Relaxed structures: P-3m1 HfS2(0001) on P21/c LaVO4(010)

8 cells of HfS2(0001) on 2 of LaVO4(010), with [11-20] along [101]; the film is strained by +3.1% and −3.4% in the plane and +0.5% along its normal. The learned potential PET-MAD placed the film on the substrate, for up to three pairs of terminations. DFT then relaxed up to 6 Å on each side of the interface, with the rest of the substrate held and the rest of the film rigid, and the same atoms of each slab alone.

The interface (32 Hf, 20 La, 80 O, 64 S and 20 V atoms), relaxed in r2SCAN+rVV10:
216
Lattice="-1.8126 6.7786 0 -13.4141 0 0 0 0 53.76" pbc="T T F"
O -8.96 5.15 6.58
O -2.253 5.15 6.58
O -13.193 6.565 7.144
O -6.486 6.565 7.144
V -14.326 5.399 7.602
V -7.619 5.399 7.602
La -11.027 5.332 7.716
La -4.32 5.332 7.716
O -10.961 2.802 7.808
O -4.254 2.802 7.808
O -13.271 4.057 7.872
O -6.564 4.057 7.872
O -8.752 0.905 8.213
O -2.045 0.905 8.213
V -9.87 2.06 8.866
V -3.163 2.06 8.866
La -13.198 1.865 8.966
La -6.491 1.865 8.966
O -8.352 6.028 9.041
O -1.645 6.028 9.041
O -8.78 3.218 9.436
O -2.073 3.218 9.436
O -10.944 1.496 10.095
O -4.237 1.496 10.095
O -10.985 5.22 10.107
O -4.278 5.22 10.107
O -13.129 3.504 10.828
O -6.421 3.504 10.828
O -13.587 0.804 11.234
O -6.88 0.804 11.234
La -8.723 4.907 11.216
La -2.016 4.907 11.216
V -12.113 4.756 11.323
V -5.406 4.756 11.323
O -13.226 5.952 11.764
O -6.519 5.952 11.764
O -8.937 2.595 12.126
O -2.23 2.595 12.126
V -7.841 1.352 12.533
V -1.134 1.352 12.533
La -11.159 1.513 12.595
La -4.452 1.513 12.595
O -11.15 4.159 12.603
O -4.442 4.159 12.603
O -8.919 0.11 12.96
O -2.212 0.11 12.96
O -8.546 5.045 13.713
O -1.839 5.045 13.713
O -13.388 1.734 13.75
O -6.681 1.734 13.75
O -13.014 6.669 14.504
O -6.307 6.669 14.504
O -10.784 2.619 14.86
O -4.077 2.619 14.86
La -10.775 5.266 14.868
La -4.068 5.266 14.868
V -14.092 5.427 14.93
V -7.385 5.427 14.93
O -12.997 4.183 15.337
O -6.29 4.183 15.337
O -8.737 0.794 15.755
O -2.03 0.794 15.755
La -13.222 1.877 16.224
La -6.515 1.877 16.224
V -9.832 2.037 16.163
V -3.126 2.037 16.163
O -8.337 6.009 16.232
O -1.63 6.009 16.232
O -8.755 3.279 16.589
O -2.048 3.279 16.589
O -10.941 5.123 17.342
O -4.234 5.123 17.342
O -10.993 1.656 17.379
O -4.286 1.656 17.379
O -13.179 3.499 18.133
O -6.472 3.499 18.133
O -13.597 0.77 18.489
O -6.89 0.77 18.489
La -8.711 4.902 18.497
La -2.004 4.902 18.497
V -12.101 4.741 18.559
V -5.394 4.741 18.559
O -13.195 5.986 18.924
O -6.488 5.986 18.927
O -8.985 2.554 19.315
O -2.276 2.551 19.316
V -7.866 1.361 19.764
V -1.157 1.361 19.767
La -11.197 1.504 19.836
La -4.491 1.506 19.837
O -11.148 4.203 19.869
O -4.44 4.205 19.868
O -8.859 0.087 20.249
O -2.148 0.088 20.256
O -13.45 1.824 20.995
O -6.743 1.824 20.988
O -8.463 4.885 21.032
O -1.75 4.875 21.018
O -13.014 6.59 21.655
O -6.308 6.6 21.662
O -10.786 2.638 21.969
O -4.095 2.638 21.97
La -10.71 5.227 22.125
La -3.997 5.231 22.129
V -14.096 5.441 22.254
V -7.387 5.451 22.264
O -12.975 4.286 22.929
O -6.269 4.294 22.937
O -8.944 0.701 23.13
O -2.251 0.706 23.16
O -8.46 6.197 23.338
O -1.771 6.191 23.309
La -13.489 1.949 23.398
V -10.05 2.001 23.384
La -6.766 1.953 23.39
V -3.344 2.026 23.39
O -2.276 3.252 23.849
O -8.993 3.221 23.885
O -11.382 1.68 24.402
O -4.662 1.764 24.43
S -13.704 3.348 26.646
S -2.965 0.806 26.683
S -6.622 1.663 26.703
S -3.894 4.21 26.663
S -7.479 5.059 26.67
S -11.027 5.927 26.694
S -14.631 6.758 26.676
S -10.116 2.526 26.785
Hf -5.033 0.255 28.099
Hf -12.191 1.956 28.146
Hf -2.377 2.793 28.096
Hf -5.943 3.667 28.111
Hf -13.098 5.347 28.083
Hf -3.258 6.184 28.122
Hf -8.643 1.119 28.211
Hf -9.518 4.51 28.157
S -4.424 2.244 29.538
S -1.737 4.767 29.539
S -10.709 0.519 29.59
S -0.851 1.4 29.56
S -7.974 3.115 29.6
S -11.607 3.954 29.571
S -5.332 5.638 29.555
S -8.878 6.494 29.593
S -2.883 0.841 32.566
S -6.463 1.689 32.566
S -10.043 2.536 32.566
S -13.623 3.383 32.566
S -3.789 4.231 32.566
S -7.37 5.078 32.566
S -10.95 5.925 32.566
S -14.53 6.772 32.566
Hf -4.941 0.282 34.005
Hf -8.521 1.129 34.005
Hf -12.101 1.976 34.005
Hf -2.267 2.824 34.005
Hf -5.847 3.671 34.005
Hf -9.427 4.518 34.005
Hf -13.007 5.366 34.005
Hf -3.173 6.213 34.005
S -10.578 0.569 35.444
S -0.744 1.417 35.444
S -4.324 2.264 35.444
S -7.905 3.111 35.444
S -11.485 3.959 35.444
S -1.651 4.806 35.444
S -5.231 5.653 35.444
S -8.811 6.501 35.444
S -2.883 0.841 38.482
S -6.463 1.689 38.482
S -10.043 2.536 38.482
S -13.623 3.383 38.482
S -3.789 4.231 38.482
S -7.37 5.078 38.482
S -10.95 5.925 38.482
S -14.53 6.772 38.482
Hf -4.941 0.282 39.921
Hf -8.521 1.129 39.921
Hf -12.101 1.976 39.921
Hf -2.267 2.824 39.921
Hf -5.847 3.671 39.921
Hf -9.427 4.518 39.921
Hf -13.007 5.366 39.921
Hf -3.173 6.213 39.921
S -10.578 0.569 41.36
S -0.744 1.417 41.36
S -4.324 2.264 41.36
S -7.905 3.111 41.36
S -11.485 3.959 41.36
S -1.651 4.806 41.36
S -5.231 5.653 41.36
S -8.811 6.501 41.36
S -12.626 0.012 44.369
S -2.792 0.86 44.369
S -6.372 1.707 44.369
S -9.953 2.554 44.369
S -13.533 3.402 44.369
S -3.699 4.249 44.369
S -7.279 5.096 44.369
S -10.859 5.944 44.369
Hf -4.846 0.306 45.805
Hf -8.426 1.153 45.805
Hf -12.006 2.001 45.805
Hf -2.172 2.848 45.805
Hf -5.752 3.695 45.805
Hf -9.332 4.543 45.805
Hf -12.912 5.39 45.805
Hf -3.078 6.237 45.805
S -10.484 0.589 47.244
S -0.65 1.436 47.244
S -4.23 2.284 47.244
S -7.81 3.131 47.244
S -11.39 3.978 47.244
S -1.556 4.825 47.244
S -5.136 5.673 47.244
S -8.716 6.52 47.244

The strained slab of P-3m1 HfS2(0001) alone (32 Hf and 64 S atoms), relaxed in r2SCAN+rVV10:
96
Lattice="-1.8126 6.7786 0 -13.4141 0 0 0 0 33.6" pbc="T T F"
S -2.969 0.837 6.511
S -6.549 1.684 6.511
S -10.129 2.531 6.511
S -13.709 3.379 6.511
S -3.875 4.226 6.511
S -7.455 5.074 6.511
S -11.035 5.921 6.511
S -14.615 6.768 6.511
Hf -5.026 0.277 7.953
Hf -8.606 1.125 7.953
Hf -12.186 1.972 7.953
Hf -2.352 2.819 7.953
Hf -5.932 3.666 7.953
Hf -9.512 4.514 7.953
Hf -13.092 5.361 7.953
Hf -3.258 6.208 7.953
S -10.665 0.566 9.395
S -0.831 1.413 9.395
S -4.411 2.26 9.395
S -7.991 3.107 9.395
S -11.571 3.955 9.395
S -1.737 4.802 9.395
S -5.317 5.65 9.395
S -8.897 6.497 9.395
S -12.704 0.01 12.4
S -2.87 0.858 12.4
S -6.45 1.705 12.4
S -10.03 2.552 12.4
S -13.611 3.4 12.4
S -3.777 4.247 12.4
S -7.357 5.094 12.4
S -10.937 5.942 12.4
Hf -4.928 0.298 13.839
Hf -8.508 1.145 13.839
Hf -12.088 1.993 13.839
Hf -2.254 2.84 13.839
Hf -5.834 3.687 13.839
Hf -9.414 4.535 13.839
Hf -12.994 5.382 13.839
Hf -3.16 6.229 13.839
S -10.566 0.586 15.278
S -0.732 1.433 15.278
S -4.312 2.28 15.278
S -7.892 3.128 15.278
S -11.472 3.975 15.278
S -1.638 4.822 15.278
S -5.218 5.67 15.278
S -8.798 6.517 15.278
S -12.704 0.01 18.316
S -2.87 0.858 18.316
S -6.45 1.705 18.316
S -10.03 2.552 18.316
S -13.611 3.4 18.316
S -3.777 4.247 18.316
S -7.357 5.094 18.316
S -10.937 5.942 18.316
Hf -4.928 0.298 19.755
Hf -8.508 1.145 19.755
Hf -12.088 1.993 19.755
Hf -2.254 2.84 19.755
Hf -5.834 3.687 19.755
Hf -9.414 4.535 19.755
Hf -12.994 5.382 19.755
Hf -3.16 6.229 19.755
S -10.566 0.586 21.194
S -0.732 1.433 21.194
S -4.312 2.28 21.194
S -7.892 3.128 21.194
S -11.472 3.975 21.194
S -1.638 4.822 21.194
S -5.218 5.67 21.194
S -8.798 6.517 21.194
S -12.614 0.029 24.203
S -2.78 0.876 24.203
S -6.36 1.723 24.203
S -9.94 2.571 24.203
S -13.52 3.418 24.203
S -3.686 4.265 24.203
S -7.266 5.113 24.203
S -10.846 5.96 24.203
Hf -4.833 0.322 25.639
Hf -8.413 1.17 25.639
Hf -11.993 2.017 25.639
Hf -2.159 2.864 25.639
Hf -5.739 3.712 25.639
Hf -9.319 4.559 25.639
Hf -12.899 5.406 25.639
Hf -3.065 6.254 25.639
S -10.471 0.605 27.078
S -0.637 1.453 27.078
S -4.217 2.3 27.078
S -7.797 3.147 27.078
S -11.377 3.995 27.078
S -1.543 4.842 27.078
S -5.124 5.689 27.078
S -8.704 6.537 27.078
